Relaxed structures: P63/mcm Zr5Ge3(10-10) on Pnma SrZrO3(001)

1 cell of Zr5Ge3(10-10) on 1 of SrZrO3(001), with [0001] along [100]; the film is strained by +4.1% and +1.8% in the plane and −1.7% along its normal. The learned potential PET-MAD placed the film on the substrate, for up to three pairs of terminations. DFT then relaxed up to 6 Å on each side of the interface, with the rest of the substrate held and the rest of the film rigid, and the same atoms of each slab alone.

The interface (12 Ge, 42 O, 14 Sr and 34 Zr atoms), relaxed in r2SCAN+rVV10:
102
Lattice="5.8258 0 0 0 8.203 0 0 0 46.08" pbc="T T F"
O 1.919 0.054 6.667
O 1.92 4.051 6.666
O 5.608 6.154 7.17
Sr 3.055 6.155 7.378
Sr 3.083 2.054 7.54
O 5.647 2.052 7.615
Zr 0.242 4.15 7.609
Zr 0.242 8.158 7.609
O 4.127 4.293 8.762
O 4.128 8.012 8.763
O 1.122 4.355 9.363
O 1.123 7.947 9.36
O 2.739 2.052 10.034
Zr 2.95 0.008 10.434
Zr 2.95 4.094 10.434
Sr 0.183 2.052 10.495
Sr 5.63 6.154 10.467
O 3.033 6.153 10.843
O 4.588 0.313 11.686
O 4.588 3.789 11.686
O 1.675 0.313 12.123
O 1.675 3.789 12.123
O 0.107 6.152 12.929
Zr 0 0 13.35
Sr 3.091 2.051 13.314
Zr 0 4.102 13.35
Sr 2.735 6.152 13.386
O 5.718 2.051 13.77
O 4.151 4.414 14.577
O 4.151 7.89 14.577
O 1.238 4.414 15.013
O 1.238 7.89 15.013
O 2.806 2.051 15.82
Zr 2.913 0 16.241
Zr 2.913 4.102 16.241
Sr 5.648 6.152 16.205
Sr 0.178 2.051 16.276
O 3.02 6.152 16.661
O 4.588 0.313 17.468
O 4.588 3.789 17.468
O 1.675 0.313 17.904
O 1.675 3.789 17.904
O 0.107 6.152 18.711
Zr 0 0 19.132
Sr 3.091 2.051 19.096
Zr 0 4.102 19.132
Sr 2.735 6.152 19.167
O 5.718 2.051 19.552
O 4.151 4.414 20.359
O 4.151 7.89 20.359
O 1.234 4.409 20.798
O 1.252 7.894 20.785
O 2.783 2.047 21.584
Sr 5.643 6.194 21.93
Zr 2.906 0.019 22.048
Zr 2.907 4.082 22
Sr 0.184 2.024 22.055
O 3.047 6.143 22.369
O 4.65 0.298 23.194
O 4.535 3.68 23.293
O 1.622 0.293 23.694
O 1.652 3.83 23.694
O 0.133 6.14 24.432
Sr 2.71 6.088 24.769
Zr 5.779 4.137 24.892
Zr 5.721 8.127 24.939
Sr 3.04 2.151 24.983
O 5.799 2.018 25.443
O 3.793 8.063 25.682
O 4.098 4.52 26.016
Zr 0.455 1.992 27.517
Zr 3.314 7.921 27.636
Zr 4.734 4.888 27.953
Ge 0.417 7.425 28.036
Zr 1.833 4.822 28.088
Ge 3.272 2.355 28.381
Ge 0.339 3.332 30.002
Ge 3.328 6.44 30.009
Zr 1.821 0.771 30.329
Zr 4.751 0.785 30.333
Zr 0.419 5.987 30.795
Zr 3.262 3.826 30.904
Ge 3.286 1.679 32.642
Zr 0.372 2.74 32.642
Zr 3.284 6.979 32.64
Ge 0.375 8.04 32.642
Zr 3.287 3.839 34.362
Zr 0.371 5.88 34.364
Zr 1.829 0.76 34.941
Zr 4.741 0.755 34.94
Ge 0.375 3.246 35.32
Ge 3.288 6.471 35.317
Ge 3.291 2.36 36.853
Ge 0.379 7.358 36.853
Zr 1.829 4.859 37.169
Zr 4.741 4.859 37.168
Zr 0.373 1.76 37.786
Zr 3.283 7.958 37.785
Zr 3.282 3.082 39.442
Zr 0.368 6.634 39.441
Ge 0.373 3.857 39.468
Ge 3.288 5.863 39.469

The strained slab of P63/mcm Zr5Ge3(10-10) alone (12 Ge and 20 Zr atoms), relaxed in r2SCAN+rVV10:
32
Lattice="5.8258 0 0 0 8.203 0 0 0 25.6" pbc="T T F"
Zr 0.413 1.909 6.927
Zr 3.325 7.791 6.926
Ge 3.326 2.35 7.28
Ge 0.413 7.349 7.282
Zr 1.869 4.849 7.366
Zr 4.782 4.85 7.366
Ge 0.413 3.294 9.261
Ge 3.326 6.404 9.26
Zr 1.869 0.747 9.493
Zr 4.782 0.747 9.494
Zr 3.325 3.746 10.055
Zr 0.413 5.952 10.056
Ge 3.326 1.669 11.863
Zr 0.412 2.73 11.863
Zr 3.324 6.968 11.861
Ge 0.415 8.03 11.863
Zr 3.327 3.828 13.583
Zr 0.41 5.87 13.585
Zr 1.869 0.749 14.162
Zr 4.781 0.744 14.161
Ge 0.414 3.235 14.541
Ge 3.328 6.46 14.538
Ge 3.331 2.349 16.074
Ge 0.418 7.347 16.074
Zr 1.869 4.849 16.39
Zr 4.781 4.849 16.389
Zr 0.413 1.749 17.007
Zr 3.323 7.948 17.006
Zr 3.322 3.072 18.663
Ge 0.413 3.846 18.689
Ge 3.328 5.853 18.69
Zr 0.408 6.623 18.662

The interface (12 Ge, 42 O, 14 Sr and 34 Zr atoms), relaxed in r2SCAN+rVV10:
102
Lattice="5.8258 0 0 0 8.203 0 0 0 46.08" pbc="T T F"
O 3.854 0.058 6.56
O 1.856 3.995 6.683
O 0.119 6.17 7.236
Sr 2.794 6.202 7.517
Sr 2.951 2.092 7.609
Zr 5.497 8.143 7.585
Zr 0.204 4.144 7.674
O 5.69 2.047 7.798
O 4.084 4.371 8.759
O 1.447 8.005 9.024
O 4.395 7.757 9.149
O 1.12 4.295 9.419
O 2.854 2.05 10.114
Sr 0.147 2.05 10.509
Zr 2.958 4.105 10.5
Sr 5.743 6.191 10.514
Zr 2.89 8.201 10.514
O 2.907 6.142 10.935
O 4.588 0.313 11.745
O 4.588 3.789 11.745
O 1.675 0.313 12.181
O 1.675 3.789 12.181
O 0.107 6.152 12.988
Zr 0 0 13.408
Sr 3.091 2.051 13.373
Zr 0 4.102 13.408
Sr 2.735 6.152 13.444
O 5.718 2.051 13.829
O 4.151 4.414 14.636
O 4.151 7.89 14.636
O 1.238 4.414 15.072
O 1.238 7.89 15.072
O 2.806 2.051 15.879
Zr 2.913 0 16.299
Sr 0.178 2.051 16.335
Zr 2.913 4.102 16.299
Sr 5.648 6.152 16.264
O 3.02 6.152 16.72
O 4.588 0.313 17.527
O 4.588 3.789 17.527
O 1.675 0.313 17.963
O 1.675 3.789 17.963
O 0.107 6.152 18.77
Zr 0 0 19.19
Sr 3.091 2.051 19.155
Zr 0 4.102 19.19
Sr 2.735 6.152 19.226
O 5.718 2.051 19.611
O 4.151 4.414 20.418
O 4.151 7.89 20.418
O 1.252 4.395 20.837
O 1.221 7.877 20.86
O 2.784 2.047 21.666
Zr 2.894 0.001 22.035
Sr 5.656 6.06 22.024
Sr 0.175 2.113 22.133
Zr 2.928 4.09 22.113
O 3.045 6.166 22.431
O 4.638 3.801 23.259
O 4.459 0.375 23.418
O 1.645 0.277 23.747
O 1.641 3.87 23.753
O 0.115 6.185 24.5
Sr 2.727 6.188 24.85
Sr 3.064 2.078 24.901
Zr 5.812 8.202 24.905
Zr 5.774 4.191 25.116
O 0.045 2.079 25.409
O 3.831 4.222 25.708
O 0.872 8.041 26.729
Zr 0.591 1.956 27.558
Zr 3.576 4.345 27.707
Ge 0.67 4.74 28.037
Zr 5.058 7.278 28.145
Zr 2.164 7.291 28.225
Ge 3.551 1.621 28.4
Ge 0.652 0.671 30.082
Ge 3.609 5.732 30.107
Zr 2.084 3.207 30.392
Zr 5.021 3.182 30.385
Zr 0.656 6.189 30.851
Zr 3.562 0.159 30.973
Zr 0.645 1.241 32.712
Ge 3.562 2.302 32.714
Ge 0.647 4.145 32.713
Zr 3.559 5.205 32.713
Zr 3.558 0.143 34.435
Zr 0.648 6.304 34.433
Zr 2.102 3.22 35.011
Zr 5.016 3.225 35.012
Ge 0.65 0.733 35.388
Ge 3.562 5.711 35.391
Ge 3.566 1.62 36.924
Ge 0.652 4.825 36.924
Zr 2.102 7.324 37.239
Zr 5.016 7.324 37.24
Zr 0.644 2.221 37.856
Zr 3.56 4.225 37.857
Ge 0.65 0.125 39.54
Zr 3.555 0.896 39.513
Zr 0.643 5.548 39.514
Ge 3.56 6.322 39.539

The interface (12 Ge, 42 O, 14 Sr and 34 Zr atoms), relaxed in r2SCAN+rVV10:
102
Lattice="5.8258 0 0 0 8.203 0 0 0 46.08" pbc="T T F"
O 3.854 0.058 6.58
O 1.856 3.995 6.704
O 0.119 6.17 7.256
Sr 2.794 6.202 7.538
Sr 2.951 2.092 7.63
Zr 5.497 8.143 7.606
Zr 0.204 4.144 7.694
O 5.69 2.047 7.818
O 4.084 4.371 8.78
O 1.447 8.005 9.044
O 4.395 7.757 9.17
O 1.12 4.295 9.44
O 2.854 2.05 10.135
Sr 0.147 2.05 10.529
Zr 2.958 4.105 10.521
Sr 5.743 6.191 10.535
Zr 2.89 8.201 10.534
O 2.907 6.142 10.956
O 4.588 0.313 11.765
O 4.588 3.789 11.765
O 1.675 0.313 12.202
O 1.675 3.789 12.202
O 0.107 6.152 13.009
Zr 0 0 13.429
Sr 3.091 2.051 13.393
Zr 0 4.102 13.429
Sr 2.735 6.152 13.465
O 5.718 2.051 13.85
O 4.151 4.414 14.656
O 4.151 7.89 14.656
O 1.238 4.414 15.093
O 1.238 7.89 15.093
O 2.806 2.051 15.899
Zr 2.913 0 16.32
Zr 2.913 4.102 16.32
Sr 5.648 6.152 16.284
Sr 0.178 2.051 16.356
O 3.02 6.152 16.741
O 4.588 0.313 17.547
O 4.588 3.789 17.547
O 1.675 0.313 17.984
O 1.675 3.789 17.984
O 0.107 6.152 18.79
Zr 0 0 19.211
Sr 3.091 2.051 19.175
Zr 0 4.102 19.211
Sr 2.735 6.152 19.247
O 5.718 2.051 19.632
O 4.151 4.414 20.438
O 4.151 7.89 20.438
O 1.22 4.257 20.868
O 1.221 8.059 20.896
O 3.061 2.05 21.875
Zr 2.934 4.126 22.07
Zr 2.963 8.174 22.09
Sr 0.137 2.027 22.163
Sr 0.04 6.123 22.237
O 2.659 6.158 22.296
O 4.443 4.248 23.468
O 4.548 8.008 23.452
O 1.625 3.92 23.734
O 1.748 0.246 23.811
O 5.51 2.039 24.585
Sr 3.023 6.157 24.733
Sr 3.091 2.092 24.786
O 0.129 6.123 24.94
Zr 0.144 0.026 25.089
Zr 0.067 3.997 25.066
O 4.342 4.648 26.576
O 1.597 7.435 26.647
Ge 4.41 0.384 27.334
Ge 1.505 3.464 27.346
Zr 0.06 6.048 27.458
Zr 2.97 6.019 27.834
Zr 1.503 0.809 28.167
Zr 4.425 3.064 28.185
Zr 1.625 4.091 29.953
Ge 4.54 5.111 29.968
Ge 1.414 6.966 29.97
Zr 4.322 7.982 29.951
Zr 1.506 0.922 31.669
Zr 4.453 2.959 31.67
Zr 2.977 6.039 32.249
Zr 0.065 6.044 32.251
Ge 4.434 0.339 32.627
Ge 1.522 3.542 32.624
Ge 4.437 4.442 34.138
Ge 1.524 7.642 34.137
Zr 0.065 1.941 34.511
Zr 2.977 1.939 34.512
Zr 1.521 5.03 35.095
Zr 4.431 7.056 35.095
Ge 4.435 0.988 36.832
Ge 1.522 2.895 36.83
Zr 4.432 3.931 36.796
Zr 1.521 8.157 36.794
Zr 1.517 5.033 38.578
Zr 4.429 7.05 38.579
Zr 0.065 1.946 39.079
Zr 2.973 1.938 39.079
Ge 4.433 4.411 39.484
Ge 1.519 7.671 39.481

The strained slab of P63/mcm Zr5Ge3(10-10) alone (12 Ge and 20 Zr atoms), relaxed in r2SCAN+rVV10:
32
Lattice="5.8258 0 0 0 8.203 0 0 0 25.6" pbc="T T F"
Ge 4.418 0.301 6.701
Ge 1.505 3.568 6.7
Zr 0.048 6.037 7.099
Zr 2.961 6.037 7.1
Zr 1.505 0.936 7.586
Zr 4.418 2.934 7.585
Zr 1.505 4.108 9.384
Ge 4.419 5.058 9.354
Ge 1.504 7.015 9.354
Zr 4.417 7.965 9.385
Zr 1.504 0.921 11.106
Zr 4.418 2.948 11.106
Zr 0.048 6.038 11.67
Zr 2.96 6.033 11.669
Ge 4.417 0.333 12.046
Ge 1.505 3.536 12.044
Ge 4.42 4.437 13.557
Ge 1.507 7.636 13.556
Zr 0.048 1.936 13.93
Zr 2.96 1.934 13.931
Zr 1.504 5.025 14.514
Zr 4.414 7.05 14.514
Ge 1.506 2.89 16.249
Zr 4.415 3.925 16.215
Zr 1.504 8.151 16.213
Ge 4.418 0.982 16.251
Zr 1.5 5.027 17.997
Zr 4.412 7.045 17.998
Zr 0.048 1.941 18.498
Zr 2.956 1.932 18.498
Ge 4.416 4.405 18.904
Ge 1.502 7.666 18.9
